HgPtF6 (R-3)

This crystal was derived from ZnReF6 (R-3; itself a constructed crystal) by replacing Zn by Hg, then replacing Re by Pt.

Structure relaxed by PBEsol in the program GPAW. Also run on that structure: the hybrid HSE06 (VASP) and r2SCAN (VASP). Relaxed separately: the machine-learned potential MACE-MPA-0.

Computing times, on virtual CPUs of a shared Intel Xeon server
Method | k-points | One run
PBEsol (GPAW) | 8×8×8 | 2.5 min on 4 CPUs
r2SCAN (VASP) | 8×8×8 | not given
r2SCAN-L (VASP) | 8×8×8 | not given
HSE06 (VASP) | 4×4×4 | not given
HSE06+BSE (VASP) | 6×6×6 | not given
MACE-MPA-0 | n/a | under 1 s on 1 CPU
One run is the wall time to compute the 8-atom cell from scratch, at fixed geometry with those k-points, plus any analysis of its bands, orbitals and charges, which differs between methods. The time of a method with +BSE in its name includes its semilocal bands and screening, but not the run whose gap it borrows.

Spin-orbit coupling is left out of the properties listed below, though the crystal holds Hg and Pt. Optical values are for the mean permittivity over polarisations, from direct transitions, broadened by 0.1 eV or more, and lack excitons, local fields and phonons. They have a k-mesh of their own (12×12×12), which can leave them a few per cent off. For HSE06 they come from the transitions of PBEsol, all moved by the difference between the direct gaps, which can jump by a few tenths of an eV where that gap changes its k-point or its bands. The onset of absorption is not the band gap. In tests on known crystals, it was typically 23% too low in PBEsol and 8% too low in r2SCAN, but 9% too high with the hybrid HSE06. In tests on transparent crystals, the index at 589 nm was typically 11% too high in PBEsol and 6% too high in r2SCAN, and 3 or 4% off with the hybrid HSE06.

The crystal is trigonal (R-3). Its primitive cell in extended XYZ format, in Å:
8
Lattice="2.5741 1.4862 4.9428 -2.5741 1.4862 4.9428 0 -2.9723 4.9428" pbc="T T T"
F -1.564 -0.116 6.275
F 1.564 0.116 8.553
F 0.682 1.413 6.275
F -0.682 -1.413 8.553
F 0.883 -1.297 6.275
F -0.883 1.297 8.553
Hg 0 0 0
Pt 0 0 7.414

Hg has 6 F at 2.32 Å; Pt has 6 F at 1.94 Å.

Band gap (eV): PBEsol gives 1.84, HSE06 gives 3.85, r2SCAN gives 2.27
Formation energy (eV/atom): PBEsol gives −1.407
Volume per atom (Å³): PBEsol gives 14.18, MACE-MPA-0 gives 15.10
Onset of strong absorption (10 per μm), in eV: PBEsol gives 2.44, HSE06 gives 4.32, r2SCAN gives 2.89
Reflectance at 589 nm (%): PBEsol gives 14.4, HSE06 gives 7.8, r2SCAN gives 11.0
Refractive index at 589 nm: PBEsol gives 2.22, HSE06 gives 1.78, r2SCAN gives 1.99

In PBEsol the gap is direct; the valence edge is mainly Pt d and F p; the conduction edge is mainly Pt d and F p. In VASP, PBEsol gives a reflectance at 589 nm of 17.3% and a refractive index at 589 nm of 2.41. Excitons were added by the Bethe-Salpeter equation (HSE06+BSE, in VASP), on r2SCAN bands moved rigidly to the gap of HSE06. In tests, such excitons' binding energies lay 10 to 90% above those of published calculations. The ions are held still. In a polar crystal their screening weakens the real binding, at times severalfold if it is well under 1 eV. In HSE06+BSE, the lowest direct exciton's binding energy is 2.52 eV. The binding energy counts from the smallest direct gap, and that exciton is dark or weak.

At 0 K, MACE-MPA-0 finds no imaginary vibration in a supercell of 64 atoms.